Relaxed surfaces of CdSiN2 (Pmc21)

Miller indices refer to the conventional cell with roughly a = 3.0 Å, b = 5.9 Å, c = 5.3 Å. A slab's termination, or an adsorbate's site, needn't be the most stable one. Unless it was free, the lattice is the bulk crystal's, which may come from another functional.

A (010) slab (6 Cd, 12 N and 6 Si atoms), relaxed in r2SCAN:
24
Lattice="3.0223 0 0 0 5.273 0 0 0 30.2596" pbc="T T F"
N 1.511 0.335 7.406
Cd 1.511 2.508 7.378
Si 0 5.272 8.258
N 0 3.563 8.61
N 0 0.936 9.751
Si 0 2.632 10.08
N 1.511 3.031 10.947
Cd 1.511 0.032 11.152
Cd 1.511 2.663 13.156
N 1.511 0.394 13.373
Si 0 0.011 14.254
N 0 3.576 14.548
N 0 0.939 15.711
Si 0 2.647 16.006
N 1.511 3.03 16.886
Cd 1.511 0.026 17.103
Cd 1.511 2.669 19.108
N 1.511 0.395 19.313
Si 0 5.269 20.18
N 0 3.572 20.508
N 0 0.926 21.65
Si 0 2.635 22.002
N 1.511 2.972 22.853
Cd 1.511 5.145 22.882

A (110) slab (8 Cd, 16 N and 8 Si atoms), relaxed in r2SCAN:
32
Lattice="5.273 0 0 0 6.6739 0 0 0 23.5736" pbc="T T F"
Cd 5.235 6.545 7.261
N 3.611 3.604 7.411
N 3.108 6.4 7.394
Si 5.194 3.357 7.774
N 0.973 4.651 7.839
Cd 2.657 1.706 7.973
Si 2.703 4.925 8.083
N 0.41 1.837 8.364
N 2.982 4.873 9.89
Si 5.227 1.889 10.107
Cd 5.247 5.161 10.051
N 3.523 2.141 10.151
N 0.866 3.225 10.721
Cd 2.629 0.211 10.774
Si 2.599 3.429 10.816
N 0.362 0.43 11.011
N 2.999 3.506 12.563
Si 5.235 0.508 12.757
Cd 5.266 3.726 12.799
N 3.503 0.712 12.852
N 0.886 1.795 13.422
Si 2.591 2.048 13.467
Cd 2.61 5.45 13.522
N 0.345 5.737 13.683
N 3.047 2.1 15.21
Si 0.067 5.685 15.491
Cd 0.02 2.231 15.601
N 3.61 5.96 15.735
Si 2.557 0.58 15.8
N 0.974 0.333 16.163
N 0.472 4.211 16.18
Cd 2.599 4.066 16.312

A (120) slab (10 Cd, 20 N and 10 Si atoms), relaxed in r2SCAN:
40
Lattice="5.273 0 0 0 8.4819 0 0 0 24.1014" pbc="T T F"
N 3.606 6.041 7.308
Cd 2.543 4.154 7.498
Si 5.191 5.671 7.581
N 0.368 4.034 7.675
N 0.97 6.894 8.038
N 3.111 0.237 8.132
Cd 5.253 0.442 8.093
Si 2.701 7.108 8.366
Si 5.248 3.58 9.356
Cd 2.644 1.762 9.538
N 3.534 3.829 9.499
N 0.387 1.927 9.761
N 2.989 6.511 10.082
Cd 5.266 6.745 10.306
N 0.882 4.683 10.359
Si 2.61 4.85 10.553
Si 5.264 1.48 11.438
N 3.56 1.676 11.638
Cd 2.654 8.103 11.635
N 0.379 8.266 11.868
N 3.016 4.39 12.233
N 0.923 2.498 12.463
Cd 0.018 4.554 12.467
Si 2.628 2.694 12.663
Si 5.247 7.806 13.548
N 3.518 7.973 13.743
Cd 2.63 5.911 13.795
N 0.353 6.145 14.019
N 3.023 2.247 14.34
N 0.897 0.345 14.603
Cd 0.008 2.413 14.564
Si 2.612 0.594 14.745
Si 0.064 5.548 15.736
Cd 2.617 3.732 16.008
N 0.474 3.938 15.969
N 3.606 5.762 16.063
N 3.005 0.141 16.426
Si 2.554 6.986 16.52
Cd 5.179 0.021 16.603
N 0.969 6.615 16.794

A (010) slab (4 Cd, 8 N and 4 Si atoms), relaxed in r2SCAN:
16
Lattice="3.0223 0 0 0 5.273 0 0 0 24.3093" pbc="T T F"
N 1.511 0.345 7.403
Cd 1.511 2.519 7.379
Si 0 0.01 8.254
N 0 3.575 8.611
N 0 0.948 9.746
Si 0 2.644 10.082
N 1.511 3.039 10.951
Cd 1.511 0.04 11.138
Cd 1.511 2.676 13.172
N 1.511 0.403 13.359
Si 0 0.007 14.228
N 0 3.585 14.563
N 0 0.939 15.698
Si 0 2.646 16.056
N 1.511 2.982 16.907
Cd 1.511 5.156 16.93

A (010) slab with CO added as an adsorbate (1 C, 8 Cd, 16 N, 1 O and 8 Si atoms), relaxed in r2SCAN with the first 16 atoms held:
34
Lattice="-6.0446 0 0 -3.0223 -5.273 0 0 0 24.3093" pbc="T T F"
Cd -7.556 -2.754 6.129
Cd -4.533 -2.754 6.129
N -7.556 -4.928 6.153
N -4.533 -4.928 6.153
Si -6.045 -5.263 7.004
Si -3.022 -5.263 7.004
N -6.045 -1.698 7.361
N -3.022 -1.698 7.361
N -6.045 -4.325 8.496
N -3.022 -4.325 8.496
Si -6.045 -2.629 8.832
Si -3.022 -2.629 8.832
N -4.533 -2.234 9.701
N -1.511 -2.234 9.701
Cd -7.556 -5.233 9.888
Cd -4.533 -5.233 9.888
Cd -4.532 -2.61 11.903
Cd -1.51 -2.6 11.911
N -7.555 -4.87 12.111
N -4.532 -4.881 12.117
Si -6.043 -5.25 13.001
Si -3.022 -5.25 13.001
N -6.015 -1.684 13.302
N -3.049 -1.684 13.303
N -6.042 -4.328 14.456
N -3.022 -4.328 14.456
Si -6.12 -2.63 14.735
Si -2.944 -2.631 14.735
N -1.51 -2.212 15.629
N -4.531 -2.273 15.68
Cd -7.554 -5.264 15.8
Cd -4.532 -5.263 16.068
C -4.535 -3.076 16.911
O -4.543 -2.558 17.986

A (010) slab with CO added as an adsorbate (1 C, 8 Cd, 16 N, 1 O and 8 Si atoms), relaxed in r2SCAN with the first 16 atoms held:
34
Lattice="-6.0446 0 0 -3.0223 -5.273 0 0 0 24.3093" pbc="T T F"
Cd -7.556 -2.754 6.129
Cd -4.533 -2.754 6.129
N -7.556 -4.928 6.153
N -4.533 -4.928 6.153
Si -6.045 -5.263 7.004
Si -3.022 -5.263 7.004
N -6.045 -1.698 7.361
N -3.022 -1.698 7.361
N -6.045 -4.325 8.496
N -3.022 -4.325 8.496
Si -6.045 -2.629 8.832
Si -3.022 -2.629 8.832
N -4.533 -2.234 9.701
N -1.511 -2.234 9.701
Cd -7.556 -5.233 9.888
Cd -4.533 -5.233 9.888
Cd -4.534 -2.597 11.921
Cd -1.512 -2.601 11.92
N -7.557 -4.871 12.116
N -4.534 -4.871 12.107
Si -6.041 -5.268 12.98
Si -3.028 -5.268 12.98
N -6.045 -1.691 13.31
N -3.024 -1.691 13.31
N -6.035 -4.336 14.451
N -3.034 -4.336 14.452
Si -6.05 -2.623 14.803
Si -3.019 -2.623 14.803
N -4.534 -2.288 15.661
N -1.512 -2.284 15.65
Cd -4.534 -0.119 15.654
Cd -1.512 -0.06 15.747
C -1.535 -0.362 18.14
O -1.548 -0.989 19.076

A (010) slab (8 Cd, 16 N and 8 Si atoms), relaxed in r2SCAN with the first 16 atoms held:
32
Lattice="-6.0446 0 0 -3.0223 -5.273 0 0 0 24.3093" pbc="T T F"
Cd -7.556 -2.754 6.129
Cd -4.533 -2.754 6.129
N -7.556 -4.928 6.153
N -4.533 -4.928 6.153
Si -6.045 -5.263 7.004
Si -3.022 -5.263 7.004
N -6.045 -1.698 7.361
N -3.022 -1.698 7.361
N -6.045 -4.325 8.496
N -3.022 -4.325 8.496
Si -6.045 -2.629 8.832
Si -3.022 -2.629 8.832
N -4.533 -2.234 9.701
N -1.511 -2.234 9.701
Cd -7.556 -5.233 9.888
Cd -4.533 -5.233 9.888
Cd -4.533 -2.597 11.923
Cd -1.51 -2.597 11.923
N -7.555 -4.87 12.108
N -4.533 -4.87 12.108
Si -6.044 -5.265 12.977
Si -3.022 -5.265 12.977
N -6.043 -1.687 13.314
N -3.022 -1.687 13.314
N -6.044 -4.334 14.447
N -3.022 -4.334 14.447
Si -6.044 -2.627 14.806
Si -3.022 -2.627 14.806
N -4.533 -2.29 15.657
N -1.51 -2.291 15.657
Cd -4.533 -0.117 15.678
Cd -1.51 -0.117 15.68

A (010) slab (8 Cd, 16 N and 8 Si atoms), relaxed in HSE06+D4 with the first 16 atoms held:
32
Lattice="-6.0446 0 0 -3.0223 -5.273 0 0 0 24.3093" pbc="T T F"
Cd -7.556 -2.754 6.129
Cd -4.533 -2.754 6.129
N -7.556 -4.928 6.153
N -4.533 -4.928 6.153
Si -6.045 -5.263 7.004
Si -3.022 -5.263 7.004
N -6.045 -1.698 7.361
N -3.022 -1.698 7.361
N -6.045 -4.325 8.496
N -3.022 -4.325 8.496
Si -6.045 -2.629 8.832
Si -3.022 -2.629 8.832
N -4.533 -2.234 9.701
N -1.511 -2.234 9.701
Cd -7.556 -5.233 9.888
Cd -4.533 -5.233 9.888
Cd -4.533 -2.597 11.894
Cd -1.511 -2.597 11.894
N -7.556 -4.853 12.069
N -4.533 -4.853 12.069
Si -6.045 -5.255 12.922
Si -3.022 -5.255 12.922
N -6.045 -1.678 13.247
N -3.022 -1.678 13.247
N -6.045 -4.325 14.389
N -3.022 -4.325 14.389
Si -6.045 -2.615 14.736
Si -3.022 -2.615 14.736
N -4.533 -2.272 15.577
N -1.511 -2.272 15.577
Cd -4.533 -0.118 15.573
Cd -1.511 -0.118 15.573

A (010) slab with CO added as an adsorbate (1 C, 8 Cd, 16 N, 1 O and 8 Si atoms), relaxed in HSE06+D4 with the first 16 atoms held:
34
Lattice="-6.0446 0 0 -3.0223 -5.273 0 0 0 24.3093" pbc="T T F"
Cd -7.556 -2.754 6.129
Cd -4.533 -2.754 6.129
N -7.556 -4.928 6.153
N -4.533 -4.928 6.153
Si -6.045 -5.263 7.004
Si -3.022 -5.263 7.004
N -6.045 -1.698 7.361
N -3.022 -1.698 7.361
N -6.045 -4.325 8.496
N -3.022 -4.325 8.496
Si -6.045 -2.629 8.832
Si -3.022 -2.629 8.832
N -4.533 -2.234 9.701
N -1.511 -2.234 9.701
Cd -7.556 -5.233 9.888
Cd -4.533 -5.233 9.888
Cd -4.538 -2.602 11.884
Cd -1.515 -2.613 11.876
N -7.56 -4.865 12.079
N -4.538 -4.855 12.072
Si -6.05 -5.242 12.948
Si -3.026 -5.242 12.948
N -6.078 -1.677 13.235
N -2.998 -1.677 13.235
N -6.046 -4.319 14.398
N -3.03 -4.32 14.399
Si -5.971 -2.619 14.668
Si -3.104 -2.619 14.668
N -4.538 -2.187 15.547
N -1.515 -2.267 15.595
Cd -1.516 -0.016 15.682
Cd -7.561 -5.25 15.972
C -7.558 -3.086 16.817
O -1.507 -2.561 17.885
